Relaxed structures from a DFT study of the reaction SiH4(g) + Cl* → SiH3* + HCl(g) (exchange with a surface group; the two bonds swap partners) at a surface Si atom on Cl-covered Si(001)-2×1

They can include metastable forms and reference structures, such as a clean host or a free molecule. Learned potentials proposed many of the starting structures, and made any amorphous part.

A slab (Cl16H36Si113), relaxed in r2SCAN+rVV10 with the first 64 atoms held:
165
Lattice="15.3748 0 0 0 15.3748 0 0 0 27.5" pbc="T T F"
H 1.922 0.789 6
H 5.766 0.789 6
H 9.609 0.789 6
H 13.453 0.789 6
H 1.922 3.055 6
H 5.766 3.055 6
H 9.609 3.055 6
H 13.453 3.055 6
H 1.922 4.633 6
H 5.766 4.633 6
H 9.609 4.633 6
H 13.453 4.633 6
H 1.922 6.899 6
H 5.766 6.899 6
H 9.609 6.899 6
H 13.453 6.899 6
H 1.922 8.476 6
H 5.766 8.476 6
H 9.609 8.476 6
H 13.453 8.476 6
H 1.922 10.742 6
H 5.766 10.742 6
H 9.609 10.742 6
H 13.453 10.742 6
H 1.922 12.32 6
H 5.766 12.32 6
H 9.609 12.32 6
H 13.453 12.32 6
H 1.922 14.586 6
H 5.766 14.586 6
H 9.609 14.586 6
H 13.453 14.586 6
Si 1.922 1.922 6.968
Si 5.766 1.922 6.968
Si 9.609 1.922 6.968
Si 13.453 1.922 6.968
Si 1.922 5.766 6.968
Si 5.766 5.766 6.968
Si 9.609 5.766 6.968
Si 13.453 5.766 6.968
Si 1.922 9.609 6.968
Si 5.766 9.609 6.968
Si 9.609 9.609 6.968
Si 13.453 9.609 6.968
Si 1.922 13.453 6.968
Si 5.766 13.453 6.968
Si 9.609 13.453 6.968
Si 13.453 13.453 6.968
Si 0 1.922 8.327
Si 3.844 1.922 8.327
Si 7.687 1.922 8.327
Si 11.531 1.922 8.327
Si 0 5.766 8.327
Si 3.844 5.766 8.327
Si 7.687 5.766 8.327
Si 11.531 5.766 8.327
Si 0 9.609 8.327
Si 3.844 9.609 8.327
Si 7.687 9.609 8.327
Si 11.531 9.609 8.327
Si 0 13.453 8.327
Si 3.844 13.453 8.327
Si 7.687 13.453 8.327
Si 11.531 13.453 8.327
Si 3.874 0 9.684
Si 7.656 0 9.684
Si 11.562 0 9.684
Si 15.344 0 9.684
Si 3.874 3.844 9.684
Si 7.656 3.844 9.683
Si 11.562 3.843 9.684
Si 15.344 3.844 9.684
Si 3.875 7.687 9.684
Si 7.657 7.688 9.684
Si 11.562 7.687 9.684
Si 15.344 7.687 9.684
Si 3.874 11.531 9.684
Si 7.657 11.531 9.684
Si 11.562 11.531 9.684
Si 15.344 11.531 9.684
Si 1.922 0 10.964
Si 9.609 0.001 10.963
Si 1.922 3.843 10.964
Si 9.609 3.843 10.962
Si 1.922 7.687 10.964
Si 9.61 7.688 10.964
Si 1.922 11.531 10.964
Si 9.609 11.531 10.964
Si 5.765 0 11.119
Si 13.453 0 11.119
Si 5.765 3.844 11.119
Si 13.453 3.844 11.119
Si 5.766 7.688 11.119
Si 13.453 7.688 11.119
Si 5.766 11.531 11.119
Si 13.453 11.531 11.119
Si 1.922 1.922 12.287
Si 9.609 1.922 12.286
Si 1.922 5.765 12.287
Si 9.609 5.765 12.284
Si 1.922 9.609 12.287
Si 9.61 9.609 12.288
Si 1.922 13.453 12.287
Si 9.609 13.454 12.284
Si 5.765 1.922 12.516
Si 13.453 1.922 12.516
Si 5.766 5.766 12.516
Si 13.453 5.766 12.516
Si 5.766 9.609 12.517
Si 13.453 9.609 12.517
Si 5.765 13.453 12.516
Si 13.453 13.453 12.516
Si 0.093 1.922 13.768
Si 3.751 1.922 13.768
Si 7.78 1.923 13.768
Si 11.438 1.922 13.767
Si 0.093 5.765 13.768
Si 3.751 5.765 13.768
Si 7.781 5.765 13.765
Si 11.437 5.765 13.765
Si 0.093 9.609 13.768
Si 3.751 9.61 13.768
Si 7.781 9.609 13.769
Si 11.438 9.609 13.77
Si 0.093 13.452 13.768
Si 3.751 13.453 13.768
Si 7.781 13.454 13.765
Si 11.437 13.454 13.765
Si 0.713 0 14.981
Si 3.131 0 14.981
Si 8.4 0 14.98
Si 10.819 0 14.98
Si 0.712 3.843 14.981
Si 3.131 3.843 14.981
Si 8.4 3.844 14.981
Si 10.819 3.844 14.98
Si 0.713 7.687 14.981
Si 3.131 7.687 14.98
Si 8.399 7.685 14.981
Si 10.82 7.685 14.981
Si 0.712 11.531 14.981
Si 3.132 11.531 14.981
Si 8.399 11.534 14.98
Si 10.819 11.533 14.98
Cl 0.007 -0.001 16.914
Cl 3.836 0 16.915
Cl 7.695 0 16.914
Cl 11.523 -0.001 16.914
Cl 0.008 3.843 16.916
Cl 3.836 3.844 16.915
Cl 7.699 3.848 16.917
Cl 11.524 3.844 16.913
Cl 0.008 7.687 16.915
Cl 3.836 7.689 16.914
Cl 7.679 7.673 16.911
Cl 11.536 7.675 16.911
Cl 0.01 11.53 16.917
Cl 3.833 11.531 16.917
Cl 7.68 11.542 16.909
Cl 11.533 11.543 16.911
H 9.744 9.588 18.688
H 7.582 9.665 19.774
Si 9.045 9.56 19.991
H 9.348 8.288 20.689
H 9.502 10.701 20.82

A slab (Cl15H35Si113), relaxed in r2SCAN+rVV10 with the first 64 atoms held:
163
Lattice="15.3748 0 0 0 15.3748 0 0 0 27.5" pbc="T T F"
H 1.922 0.789 6
H 5.766 0.789 6
H 9.609 0.789 6
H 13.453 0.789 6
H 1.922 3.055 6
H 5.766 3.055 6
H 9.609 3.055 6
H 13.453 3.055 6
H 1.922 4.633 6
H 5.766 4.633 6
H 9.609 4.633 6
H 13.453 4.633 6
H 1.922 6.899 6
H 5.766 6.899 6
H 9.609 6.899 6
H 13.453 6.899 6
H 1.922 8.476 6
H 5.766 8.476 6
H 9.609 8.476 6
H 13.453 8.476 6
H 1.922 10.742 6
H 5.766 10.742 6
H 9.609 10.742 6
H 13.453 10.742 6
H 1.922 12.32 6
H 5.766 12.32 6
H 9.609 12.32 6
H 13.453 12.32 6
H 1.922 14.586 6
H 5.766 14.586 6
H 9.609 14.586 6
H 13.453 14.586 6
Si 1.922 1.922 6.968
Si 5.766 1.922 6.968
Si 9.609 1.922 6.968
Si 13.453 1.922 6.968
Si 1.922 5.766 6.968
Si 5.766 5.766 6.968
Si 9.609 5.766 6.968
Si 13.453 5.766 6.968
Si 1.922 9.609 6.968
Si 5.766 9.609 6.968
Si 9.609 9.609 6.968
Si 13.453 9.609 6.968
Si 1.922 13.453 6.968
Si 5.766 13.453 6.968
Si 9.609 13.453 6.968
Si 13.453 13.453 6.968
Si 0 1.922 8.327
Si 3.844 1.922 8.327
Si 7.687 1.922 8.327
Si 11.531 1.922 8.327
Si 0 5.766 8.327
Si 3.844 5.766 8.327
Si 7.687 5.766 8.327
Si 11.531 5.766 8.327
Si 0 9.609 8.327
Si 3.844 9.609 8.327
Si 7.687 9.609 8.327
Si 11.531 9.609 8.327
Si 0 13.453 8.327
Si 3.844 13.453 8.327
Si 7.687 13.453 8.327
Si 11.531 13.453 8.327
Si 3.873 0 9.683
Si 7.657 0 9.684
Si 11.563 0 9.682
Si 15.344 0 9.685
Si 3.877 3.845 9.686
Si 7.657 3.843 9.683
Si 11.563 3.843 9.682
Si 15.346 3.843 9.683
Si 3.875 7.688 9.686
Si 7.656 7.687 9.685
Si 11.558 7.688 9.685
Si 15.343 7.687 9.684
Si 3.878 11.529 9.687
Si 7.656 11.532 9.683
Si 11.559 11.531 9.684
Si 15.345 11.532 9.683
Si 1.922 0.001 10.964
Si 9.612 -0.001 10.96
Si 1.923 3.845 10.964
Si 9.61 3.842 10.959
Si 1.921 7.688 10.964
Si 9.606 7.688 10.968
Si 1.922 11.532 10.963
Si 9.606 11.529 10.964
Si 5.763 -0.001 11.116
Si 13.452 0 11.119
Si 5.77 3.849 11.124
Si 13.453 3.842 11.115
Si 5.766 7.688 11.124
Si 13.45 7.687 11.118
Si 5.77 11.525 11.126
Si 13.452 11.533 11.115
Si 1.922 1.923 12.287
Si 9.613 1.92 12.281
Si 1.922 5.766 12.287
Si 9.605 5.76 12.283
Si 1.919 9.611 12.285
Si 9.595 9.611 12.291
Si 1.921 13.453 12.286
Si 9.611 13.453 12.282
Si 5.763 1.921 12.512
Si 13.451 1.923 12.516
Si 5.776 5.772 12.529
Si 13.449 5.762 12.511
Si 5.776 9.603 12.532
Si 13.449 9.613 12.51
Si 5.764 13.453 12.513
Si 13.451 13.453 12.515
Si 0.092 1.922 13.766
Si 3.751 1.924 13.769
Si 7.78 1.916 13.754
Si 11.437 1.924 13.77
Si 0.088 5.764 13.763
Si 3.752 5.768 13.77
Si 7.796 5.786 13.782
Si 11.434 5.76 13.758
Si 0.086 9.612 13.763
Si 3.749 9.611 13.765
Si 7.789 9.583 13.803
Si 11.432 9.617 13.754
Si 0.092 13.453 13.766
Si 3.75 13.453 13.768
Si 7.78 13.455 13.758
Si 11.437 13.452 13.768
Si 0.711 0 14.98
Si 3.13 0.001 14.98
Si 8.399 -0.001 14.975
Si 10.818 0 14.979
Si 0.708 3.845 14.979
Si 3.128 3.847 14.982
Si 8.388 3.839 14.962
Si 10.808 3.845 14.982
Si 0.699 7.688 14.973
Si 3.114 7.691 14.972
Si 10.823 7.691 14.957
Si 0.708 11.531 14.98
Si 3.128 11.531 14.98
Si 8.392 11.534 14.973
Si 10.812 11.531 14.98
Si 8.411 7.677 15.065
Cl 0.008 0 16.915
Cl 3.834 0 16.916
Cl 7.692 0.003 16.909
Cl 11.519 0.001 16.915
Cl 0 3.844 16.913
Cl 7.639 3.808 16.886
Cl 3.823 3.853 16.921
Cl 11.492 3.857 16.925
Cl 0.018 7.687 16.915
Cl 3.777 7.709 16.924
Cl 11.634 7.711 16.86
Cl 0.004 11.531 16.914
Cl 3.826 11.532 16.919
Cl 11.505 11.528 16.92
Cl 7.668 11.572 16.905
Si 7.962 7.522 17.37
H 6.548 7.159 17.613
H 8.86 6.462 17.884
H 8.293 8.816 18.009
